Relaxed surfaces of N2C2Be7 (P-4m2)

Miller indices refer to the conventional cell with roughly a = 5.9 Å, c = 8.4 Å. A slab's termination, or an adsorbate's site, needn't be the most stable one. Unless it was free, the lattice is the bulk crystal's, which may come from another functional.

A (101) slab (84 Be, 24 C and 24 N atoms), relaxed in r2SCAN with the first 44 atoms held:
132
Lattice="5.9431 0 0 0 10.298 0 0 0 26.8609" pbc="T T F"
Be 1.309 6.017 11.643
Be 4.634 6.017 11.643
Be 0 8.498 11.564
Be 2.972 8.57 11.613
Be 1.475 0.957 11.706
Be 4.468 0.957 11.706
Be 2.972 3.33 11.78
Be 0 3.454 11.858
N 2.972 1.644 12.191
N 0 1.69 12.224
N 1.531 4.322 12.209
N 4.412 4.322 12.209
C 2.972 6.86 12.239
C 1.473 9.452 12.236
C 4.47 9.452 12.236
N 0 6.947 12.3
Be 2.972 5.144 12.827
Be 2.972 10.279 12.833
Be 0 0.026 12.858
Be 1.484 7.754 12.87
Be 4.459 7.754 12.87
Be 2.972 1.819 13.918
Be 0 1.935 14.009
Be 1.317 4.182 13.985
Be 4.626 4.182 13.985
Be 0 6.77 14.008
Be 2.972 6.841 14.06
Be 1.473 9.469 14.082
Be 4.47 9.469 14.082
C 2.972 5.103 14.635
C 2.972 0.017 14.68
C 0 0.059 14.71
N 1.531 2.555 14.71
N 4.412 2.555 14.71
N 0 5.187 14.695
C 1.473 7.723 14.683
C 4.47 7.723 14.683
Be 1.501 0.884 15.293
Be 4.442 0.884 15.293
Be 2.972 3.412 15.278
Be 1.478 5.998 15.268
Be 4.465 5.998 15.268
Be 0 8.6 15.297
Be 2.972 8.562 15.263
Be 2.972 1.731 6.739
Be 0 1.782 6.787
Be 1.47 4.513 6.991
Be 4.473 4.513 6.991
Be 1.351 9.315 7.008
Be 4.592 9.315 7.008
Be 2.972 6.711 7.146
Be 0 6.865 7.246
N 0 0.067 7.298
C 1.477 2.626 7.257
C 4.466 2.626 7.257
N 2.972 5.093 7.345
C 2.972 10.256 7.276
N 0 5.165 7.387
N 1.531 7.697 7.396
N 4.412 7.697 7.396
Be 1.513 0.901 7.924
Be 4.43 0.901 7.924
Be 2.972 3.42 7.894
Be 0 3.487 7.958
Be 2.972 8.534 7.995
Be 2.972 5.217 9.116
Be 0 10.22 9.145
Be 1.476 2.61 9.212
Be 4.467 2.61 9.212
Be 0 5.349 9.216
Be 1.328 7.601 9.196
Be 4.615 7.601 9.196
Be 2.972 10.27 9.194
C 1.47 0.858 9.766
C 4.473 0.858 9.766
C 2.972 3.443 9.794
C 0 3.489 9.822
C 2.972 8.534 9.782
N 0 8.629 9.827
N 1.533 5.975 9.873
N 4.41 5.975 9.873
Be 0 1.74 10.439
Be 2.972 1.698 10.401
Be 1.478 9.439 10.427
Be 4.465 9.439 10.427
Be 1.502 4.302 10.462
Be 4.441 4.302 10.462
Be 2.972 6.832 10.46
Be 1.312 2.586 16.538
Be 4.631 2.586 16.538
Be 0 5.073 16.451
Be 2.972 5.135 16.497
Be 1.472 7.82 16.567
Be 4.471 7.82 16.567
Be 2.972 10.211 16.645
Be 0 0.028 16.742
N 1.533 0.9 17.044
N 4.41 0.9 17.044
N 2.972 8.508 16.98
N 0 8.562 17.044
C 2.972 3.429 17.113
C 1.474 6.021 17.096
C 4.47 6.021 17.096
N 0 3.528 17.175
Be 2.972 1.717 17.714
Be 2.972 6.836 17.696
Be 0 6.903 17.734
Be 1.493 4.324 17.766
Be 4.45 4.324 17.766
Be 2.972 8.718 18.659
Be 1.275 0.733 18.877
Be 4.668 0.733 18.877
Be 0 3.362 18.909
Be 0 8.871 18.868
Be 2.972 3.404 19.038
Be 1.47 6.062 19.023
Be 4.473 6.062 19.023
N 1.584 9.436 19.431
N 4.359 9.436 19.431
N 0 1.773 19.537
C 2.972 6.923 19.548
C 2.972 1.672 19.564
C 1.476 4.279 19.629
C 4.468 4.279 19.629
C 0 6.967 19.587
Be 2.972 10.272 19.932
Be 1.509 7.875 19.964
Be 4.434 7.875 19.964
Be 1.437 2.479 20.052
Be 4.506 2.479 20.052
Be 0 5.14 20.106
Be 2.972 5.162 20.085

A (112) slab (112 Be, 32 C and 32 N atoms), relaxed in r2SCAN:
176
Lattice="8.4048 0 0 0 11.8899 0 0 0 25.6776" pbc="T T F"
Be 1.043 3.016 6.944
Be 7.481 3.003 6.943
C 0.035 4.47 6.894
Be 7.392 5.914 6.924
Be 0.983 5.975 6.938
C 8.345 7.418 6.949
Be 0.568 11.86 6.941
N 0.095 1.587 6.965
Be 0.936 8.863 7
N 8.382 10.278 7.03
Be 7.377 8.853 7.062
Be 7.043 10.515 8.156
Be 7.418 1.417 8.261
C 2.151 2.995 8.333
C 6.342 2.962 8.309
Be 5.427 4.461 8.341
N 6.318 5.83 8.276
C 2.109 11.823 8.317
Be 3.051 1.441 8.366
Be 1.082 1.513 8.358
Be 5.457 1.454 8.432
Be 1.056 4.509 8.394
Be 3.041 4.517 8.424
C 2.104 6.008 8.436
Be 7.126 7.321 8.435
N 2.043 8.895 8.362
N 6.4 8.918 8.414
Be 0.961 10.376 8.413
N 6.378 0.097 8.49
Be 7.419 4.534 8.452
Be 0.923 7.356 8.455
Be 3.029 10.254 8.614
Be 3.019 7.559 8.663
Be 5.122 8.904 9.523
C 4.232 1.468 9.747
C 4.242 4.478 9.747
Be 5.369 6.043 9.679
Be 5.276 11.774 9.73
Be 3.2 2.964 9.77
Be 5.286 2.99 9.808
Be 7.368 8.933 9.831
Be 3.176 0.02 9.85
Be 7.39 0.003 9.875
C 0.044 1.518 9.873
Be 7.397 2.99 9.878
N 0.023 4.426 9.865
Be 3.176 5.915 9.905
N 4.185 7.388 9.887
N 0.012 7.456 9.89
C 0.062 10.379 9.94
N 4.193 10.422 9.851
Be 1.073 11.879 9.876
Be 1.067 3.069 9.965
Be 1.118 8.821 10.047
Be 0.919 5.942 10.122
Be 1.073 1.479 11.34
Be 5.279 1.49 11.323
N 2.135 2.913 11.283
Be 5.262 4.499 11.306
N 6.236 5.947 11.334
Be 7.464 7.264 11.333
Be 5.251 7.423 11.309
Be 3.034 7.514 11.3
C 6.332 8.864 11.323
Be 3.183 10.332 11.274
Be 5.274 10.367 11.308
Be 7.375 10.371 11.348
C 6.301 11.886 11.341
C 2.158 0.02 11.358
Be 7.368 1.507 11.351
Be 3.164 1.576 11.441
C 6.307 3.024 11.364
Be 7.473 4.655 11.352
N 2.187 5.923 11.374
N 2.125 8.978 11.442
Be 1.081 10.435 11.41
Be 2.998 4.349 11.483
Be 0.934 5.937 12.706
Be 3.186 0.028 12.84
N 4.232 1.47 12.761
Be 7.377 2.991 12.846
Be 1.179 3.055 12.778
N 4.208 4.504 12.76
Be 3.175 5.936 12.832
C 4.216 7.416 12.824
Be 1.069 8.84 12.803
Be 5.29 8.897 12.795
Be 7.389 8.899 12.837
C 4.228 10.414 12.797
Be 7.372 11.87 12.812
Be 1.087 0.03 12.882
Be 5.272 0.087 12.875
C 0.014 1.511 12.853
N 0.005 4.423 12.918
Be 5.381 5.872 12.899
N 0.03 7.456 12.917
Be 3.169 8.947 12.865
C 0.026 10.403 12.881
Be 5.136 2.99 12.972
Be 7.201 4.578 14.195
Be 7.367 7.351 14.237
N 6.327 11.839 14.236
Be 3.262 1.663 14.345
N 2.034 2.979 14.343
N 6.389 3.003 14.304
Be 3.271 4.271 14.326
C 2.105 5.903 14.314
Be 3.165 7.419 14.327
Be 5.275 7.448 14.338
C 2.099 8.931 14.337
C 6.361 8.907 14.32
Be 3.172 10.445 14.33
Be 5.284 10.381 14.267
C 2.13 0.063 14.354
Be 7.236 1.413 14.378
Be 1.049 1.503 14.369
Be 1.06 4.427 14.372
N 6.338 6.013 14.394
Be 1.077 7.437 14.355
Be 1.072 10.45 14.37
Be 7.385 10.484 14.404
Be 5.32 0.106 15.631
Be 5.121 2.985 15.556
Be 5.27 5.858 15.713
C 4.265 10.438 15.737
N 4.214 1.47 15.787
N 8.388 1.538 15.79
Be 7.378 3.011 15.773
N 4.225 4.501 15.813
Be 3.195 5.936 15.8
C 4.246 7.409 15.804
Be 3.187 8.924 15.803
Be 5.276 8.938 15.802
Be 7.379 8.907 15.828
N 8.396 10.395 15.827
Be 3.165 11.884 15.846
C 0.039 4.449 15.931
Be 1.084 5.937 15.869
Be 7.402 5.963 15.908
C 0.029 7.458 15.93
Be 1.073 9.043 15.947
Be 1.167 2.884 15.998
Be 0.919 0.023 16.154
Be 7.221 1.368 17.015
Be 7.231 10.563 17.064
Be 2.924 1.606 17.243
Be 5.125 1.571 17.223
C 6.306 2.919 17.242
Be 3.217 4.392 17.226
Be 1.254 7.473 17.245
N 2.176 8.829 17.188
N 2.197 0.008 17.264
N 6.246 0.031 17.316
Be 5.259 4.417 17.284
Be 7.244 4.409 17.254
Be 1.225 4.466 17.337
C 6.354 5.931 17.345
Be 5.285 7.414 17.319
Be 7.254 7.486 17.311
Be 5.164 10.44 17.265
N 2.116 3.097 17.401
C 2.139 5.964 17.368
Be 3.216 7.51 17.417
C 6.312 8.994 17.36
Be 2.84 10.301 17.522
Be 3.174 0.074 18.615
N 4.179 10.538 18.648
Be 5.138 0.064 18.678
C 4.143 1.508 18.729
Be 5.185 2.951 18.74
Be 3.278 5.924 18.735
Be 5.246 5.911 18.734
N 4.298 7.34 18.713
Be 4.77 8.956 18.736
Be 3.19 3.013 18.753
C 4.237 4.456 18.784

A (201) slab (112 Be, 32 C and 32 N atoms), relaxed in r2SCAN with the first 72 atoms held:
176
Lattice="5.9431 0 0 0 17.8392 0 0 0 26.0531" pbc="T T F"
Be 2.972 17.329 10.938
Be 1.473 3.992 10.969
Be 4.47 3.992 10.969
Be 2.972 8.399 10.966
Be 1.475 12.995 10.998
Be 4.468 12.995 10.998
C 0 5.018 11.331
C 2.972 4.969 11.314
N 0 13.841 11.297
N 2.972 13.788 11.278
Be 0 1.376 11.632
Be 0 10.303 11.611
Be 2.972 10.386 11.639
Be 2.972 1.458 11.662
Be 1.501 5.97 11.668
Be 4.442 5.97 11.668
C 1.473 2.476 12.022
C 4.47 2.476 12.022
C 1.473 11.404 11.998
C 4.47 11.404 11.998
Be 2.972 12.362 12.348
Be 1.317 16.718 12.314
Be 4.626 16.718 12.314
Be 2.972 3.441 12.352
Be 0 3.487 12.374
Be 1.309 7.937 12.362
Be 4.634 7.937 12.362
Be 0 12.412 12.36
N 0 0.039 12.723
C 2.972 8.91 12.706
N 0 9.011 12.742
C 2.972 17.781 12.689
Be 2.972 14.426 12.892
Be 0 14.562 12.948
Be 1.478 0.975 13.054
Be 4.465 0.975 13.054
Be 1.484 9.942 13.071
Be 4.459 9.942 13.071
Be 2.972 5.389 13.226
Be 0 5.529 13.267
N 1.531 6.46 13.368
N 4.412 6.46 13.368
N 1.531 15.349 13.454
N 4.412 15.349 13.454
Be 2.972 7.419 13.74
Be 1.475 3.085 13.8
Be 4.468 3.085 13.8
Be 1.473 11.922 13.771
Be 4.47 11.922 13.771
Be 2.972 16.329 13.768
N 0 3.931 14.099
N 2.972 3.878 14.08
C 0 12.948 14.133
C 2.972 12.899 14.116
Be 0 0.393 14.413
Be 2.972 0.476 14.441
Be 0 9.305 14.433
Be 2.972 9.388 14.464
Be 1.501 13.9 14.469
Be 4.442 13.9 14.469
C 1.473 1.494 14.8
C 4.47 1.494 14.8
C 1.473 10.405 14.824
C 4.47 10.405 14.824
Be 1.317 6.808 15.115
Be 4.626 6.808 15.115
Be 0 2.503 15.162
Be 2.972 2.453 15.15
Be 0 11.417 15.176
Be 2.972 11.371 15.154
Be 1.309 15.866 15.164
Be 4.634 15.866 15.164
Be 1.366 0.858 6.977
Be 4.577 0.858 6.977
C 2.972 1.777 7.066
N 0 1.865 7.11
Be 1.491 2.778 7.413
Be 4.452 2.778 7.413
Be 2.972 16.29 7.574
Be 0 16.503 7.703
N 1.542 17.216 7.821
N 4.401 17.216 7.821
Be 2.972 0.423 8.215
Be 1.48 5.851 8.237
Be 4.463 5.851 8.237
Be 1.468 13.88 8.195
Be 4.475 13.88 8.195
N 2.972 5.952 8.54
C 2.972 14.815 8.467
C 0 14.885 8.476
N 0 6.025 8.574
Be 0 2.374 8.805
Be 2.972 2.45 8.818
Be 0 11.414 8.896
Be 2.972 11.351 8.855
Be 1.5 15.769 8.942
Be 4.443 15.769 8.942
C 1.471 3.407 9.094
C 4.472 3.407 9.094
C 1.477 12.357 9.117
C 4.466 12.357 9.117
Be 2.972 4.444 9.352
Be 0 4.479 9.371
Be 2.972 13.32 9.491
Be 0 13.404 9.541
Be 1.309 17.812 9.665
Be 4.634 17.812 9.665
Be 1.35 8.887 9.806
Be 4.593 8.887 9.806
C 2.972 9.838 9.819
N 0 9.944 9.815
C 2.972 0.92 9.907
N 0 1.024 9.948
Be 2.972 6.505 10.109
Be 0 6.654 10.157
Be 1.518 10.942 10.236
Be 4.425 10.942 10.236
Be 1.483 2.01 10.252
Be 4.46 2.01 10.252
Be 2.972 15.268 10.524
Be 0 15.406 10.582
N 1.531 16.328 10.565
N 4.412 16.328 10.565
N 1.528 7.464 10.66
N 4.415 7.464 10.66
C 2.972 7.886 15.493
N 0 7.98 15.525
C 2.972 16.85 15.55
Be 2.972 4.593 15.643
N 0 16.956 15.581
Be 0 4.719 15.713
Be 1.476 0.015 15.902
Be 4.468 0.015 15.902
Be 1.485 8.939 15.87
Be 4.458 8.939 15.87
N 1.564 14.42 16.093
N 4.379 14.42 16.093
N 1.536 5.463 16.207
N 4.407 5.463 16.207
Be 2.972 13.299 16.172
Be 0 13.559 16.345
Be 2.972 15.236 16.3
Be 1.468 2.012 16.618
Be 4.475 2.012 16.618
Be 2.972 6.487 16.577
Be 1.471 11.136 16.636
Be 4.472 11.136 16.636
N 2.972 11.786 16.824
N 0 11.854 16.85
C 2.972 2.979 16.935
C 0 3.049 16.995
Be 1.492 4.036 17.186
Be 4.451 4.036 17.186
Be 0 8.41 17.236
Be 2.972 8.498 17.342
Be 0 17.389 17.297
Be 2.972 17.417 17.307
C 1.48 0.49 17.655
C 4.463 0.49 17.655
C 1.475 9.489 17.674
C 4.468 9.489 17.674
Be 0 10.465 17.833
Be 2.972 10.467 17.819
Be 2.972 1.373 17.94
Be 0 1.409 17.973
Be 1.294 6.057 17.999
Be 4.649 6.057 17.999
C 2.972 7.022 18.378
N 0 7.122 18.355
Be 2.972 3.682 18.56
Be 1.436 8.006 18.632
Be 4.507 8.006 18.632
Be 0 4.056 18.757
N 1.588 4.56 18.855
N 4.355 4.56 18.855
Be 2.972 5.527 19.196

A (100) slab (56 Be, 16 C and 16 N atoms), relaxed in r2SCAN with the first 44 atoms held:
88
Lattice="5.9431 0 0 0 8.41 0 0 0 23.9973" pbc="T T F"
Be 1.309 1.057 9.682
Be 4.634 1.057 9.682
C 2.972 2.09 9.682
N 0 2.197 9.682
Be 1.484 3.185 9.682
Be 4.459 3.185 9.682
Be 1.473 5.284 9.682
Be 4.47 5.284 9.682
C 2.972 6.32 9.682
C 0 6.372 9.682
Be 1.501 7.382 9.682
Be 4.442 7.382 9.682
N 1.531 0 11.122
N 4.412 0 11.122
Be 2.972 1.028 11.152
Be 0 3.038 11.178
Be 2.972 3.126 11.18
C 1.473 4.205 11.18
C 4.47 4.205 11.18
Be 2.972 5.225 11.169
Be 0 5.276 11.175
Be 2.972 7.353 11.344
Be 0 7.499 11.336
Be 1.317 0.911 12.653
Be 4.626 0.911 12.653
C 2.972 2.038 12.653
N 0 2.141 12.653
Be 1.478 3.134 12.653
Be 4.465 3.134 12.653
Be 1.475 5.372 12.653
Be 4.468 5.372 12.653
N 2.972 6.213 12.653
N 0 6.269 12.653
Be 2.972 7.353 13.962
Be 0 7.499 13.97
Be 0 3.038 14.128
Be 2.972 3.126 14.127
C 1.473 4.205 14.126
C 4.47 4.205 14.126
Be 2.972 5.225 14.137
Be 0 5.276 14.131
N 1.531 0 14.185
N 4.412 0 14.185
Be 2.972 1.028 14.154
Be 1.48 6.182 6.474
Be 4.463 6.182 6.474
C 2.972 1.97 6.737
N 0 2.077 6.743
Be 1.493 3.008 6.731
Be 4.45 3.008 6.731
N 2.972 6.359 6.743
N 0 6.445 6.753
Be 1.358 1.056 6.963
Be 4.585 1.056 6.963
Be 0 5.228 7.995
Be 2.972 5.185 7.984
Be 2.972 7.379 8.049
Be 0 7.54 8.044
C 1.471 4.157 8.133
C 4.472 4.157 8.133
Be 0 3.079 8.177
Be 2.972 3.144 8.167
N 1.531 0.025 8.297
N 4.412 0.025 8.297
Be 2.972 1.032 8.268
Be 1.309 1.068 15.607
Be 4.634 1.068 15.607
Be 1.497 7.354 15.56
Be 4.446 7.354 15.56
C 2.972 2.104 15.7
N 0 2.197 15.693
Be 1.478 3.184 15.654
Be 4.465 3.184 15.654
Be 1.466 5.267 15.655
Be 4.477 5.267 15.655
C 2.972 6.288 15.663
C 0 6.384 15.711
Be 2.972 0.926 16.964
Be 2.972 7.434 16.988
Be 0 7.85 17.023
N 1.59 8.383 16.971
N 4.353 8.383 16.971
Be 0 3.206 17.139
Be 2.972 3.24 17.149
Be 2.972 5.127 17.129
C 1.479 4.198 17.169
C 4.464 4.198 17.169
Be 0 5.178 17.156

A (100) slab (112 Be, 32 C and 32 N atoms), relaxed in r2SCAN:
176
Lattice="5.9431 0 0 0 16.8201 0 0 0 25.3062" pbc="T T F"
Be 1.485 6.453 6.396
Be 4.458 6.453 6.396
N 2.972 6.334 6.696
N 0 6.489 6.71
C 2.972 1.923 6.768
N 0 2.011 6.767
Be 1.491 2.986 6.752
Be 4.453 2.986 6.752
Be 1.374 1.037 6.984
Be 4.57 1.037 6.984
Be 2.972 5.132 7.88
Be 0 5.249 7.932
Be 0 7.767 7.863
C 1.467 4.098 8.134
C 4.476 4.098 8.134
Be 2.972 7.315 8.065
Be 0 11.59 8.12
Be 2.972 11.615 8.118
C 1.481 12.596 8.092
C 4.462 12.596 8.092
Be 2.972 13.518 8.123
Be 0 13.554 8.106
Be 0 3.037 8.202
Be 2.972 3.122 8.201
Be 2.972 1.061 8.318
N 1.566 8.378 8.308
N 4.378 8.378 8.308
Be 2.972 9.243 8.348
N 1.546 16.781 8.307
N 4.397 16.781 8.307
Be 2.972 15.867 8.352
Be 0 16.113 8.403
Be 1.468 5.254 9.557
Be 4.475 5.254 9.557
Be 1.479 7.311 9.64
Be 4.464 7.311 9.64
Be 1.276 9.415 9.614
Be 4.667 9.415 9.614
C 2.972 10.5 9.561
N 0 10.601 9.567
Be 1.48 11.545 9.593
Be 4.463 11.545 9.593
Be 1.471 13.647 9.612
Be 4.472 13.647 9.612
C 2.972 14.699 9.619
C 0 14.762 9.573
Be 1.48 3.157 9.698
Be 4.463 3.157 9.698
C 0 6.303 9.719
C 2.972 6.264 9.686
Be 1.323 1.059 9.842
Be 4.62 1.059 9.842
C 2.972 2.029 9.774
N 0 2.13 9.753
Be 1.496 15.719 9.825
Be 4.447 15.719 9.825
Be 0 5.22 11.126
Be 2.972 5.179 11.103
N 1.528 8.392 11.097
N 4.415 8.392 11.097
Be 2.972 9.385 11.074
Be 0 11.433 11.105
Be 2.972 11.519 11.105
C 1.472 12.594 11.124
C 4.471 12.594 11.124
Be 0 3.014 11.225
Be 2.972 3.109 11.231
C 1.474 4.15 11.204
C 4.469 4.15 11.204
Be 0 7.434 11.242
Be 2.972 13.606 11.157
Be 0 13.658 11.158
N 1.531 16.768 11.2
N 4.412 16.768 11.2
Be 2.972 1.018 11.262
Be 2.972 7.299 11.264
Be 2.972 15.777 11.513
Be 0 15.936 11.532
Be 1.311 9.314 12.53
Be 4.632 9.314 12.53
Be 1.474 5.332 12.633
Be 4.469 5.332 12.633
C 2.972 10.423 12.567
N 0 10.524 12.578
Be 1.476 11.521 12.604
Be 4.467 11.521 12.604
N 0 14.637 12.627
C 2.972 2.013 12.739
N 0 2.114 12.728
Be 1.476 3.111 12.702
Be 4.467 3.111 12.702
N 0 6.227 12.679
N 2.972 6.169 12.653
Be 1.474 13.742 12.673
Be 4.469 13.742 12.673
N 2.972 14.579 12.653
Be 1.311 0.904 12.776
Be 4.632 0.904 12.776
Be 2.972 7.367 13.793
Be 0 7.526 13.775
Be 2.972 9.428 14.044
Be 2.972 15.709 14.042
Be 0 5.248 14.148
Be 2.972 5.196 14.149
N 1.531 8.358 14.106
N 4.412 8.358 14.106
Be 0 11.424 14.081
Be 2.972 11.519 14.076
C 1.474 12.56 14.102
C 4.469 12.56 14.102
Be 0 15.844 14.064
Be 2.972 0.975 14.232
Be 0 3.023 14.201
Be 2.972 3.109 14.201
C 1.472 4.184 14.183
C 4.471 4.184 14.183
Be 0 13.63 14.18
Be 2.972 13.589 14.204
N 1.528 16.802 14.209
N 4.415 16.802 14.209
Be 1.496 7.309 15.481
Be 4.447 7.309 15.481
Be 1.323 9.469 15.464
Be 4.62 9.469 15.464
C 2.972 10.439 15.532
N 0 10.541 15.554
Be 1.48 11.567 15.608
Be 4.463 11.567 15.608
C 0 14.713 15.587
C 2.972 14.674 15.62
Be 1.276 1.005 15.693
Be 4.667 1.005 15.693
C 2.972 2.09 15.745
N 0 2.191 15.739
Be 1.48 3.135 15.713
Be 4.463 3.135 15.713
Be 1.471 5.237 15.694
Be 4.472 5.237 15.694
C 2.972 6.289 15.688
C 0 6.352 15.733
Be 1.468 13.664 15.749
Be 4.475 13.664 15.749
Be 1.479 15.721 15.666
Be 4.464 15.721 15.666
Be 0 7.703 16.903
Be 2.972 0.833 16.959
Be 2.972 7.457 16.954
N 1.546 8.371 16.999
N 4.397 8.371 16.999
Be 2.972 9.471 16.989
N 1.566 16.788 16.998
N 4.378 16.788 16.998
Be 0 11.447 17.104
Be 2.972 11.532 17.106
Be 0 3.18 17.186
Be 2.972 3.205 17.188
C 1.481 4.186 17.214
C 4.462 4.186 17.214
Be 0 5.144 17.2
Be 2.972 5.108 17.183
C 1.467 12.508 17.173
C 4.476 12.508 17.173
Be 2.972 15.725 17.241
Be 2.972 13.542 17.427
Be 0 13.659 17.374
Be 0 16.177 17.444
Be 1.374 9.447 18.322
Be 4.57 9.447 18.322
C 2.972 10.334 18.538
N 0 10.421 18.539
Be 1.491 11.396 18.555
Be 4.453 11.396 18.555
N 2.972 14.744 18.611
N 0 14.899 18.596
Be 1.485 14.863 18.91
Be 4.458 14.863 18.91
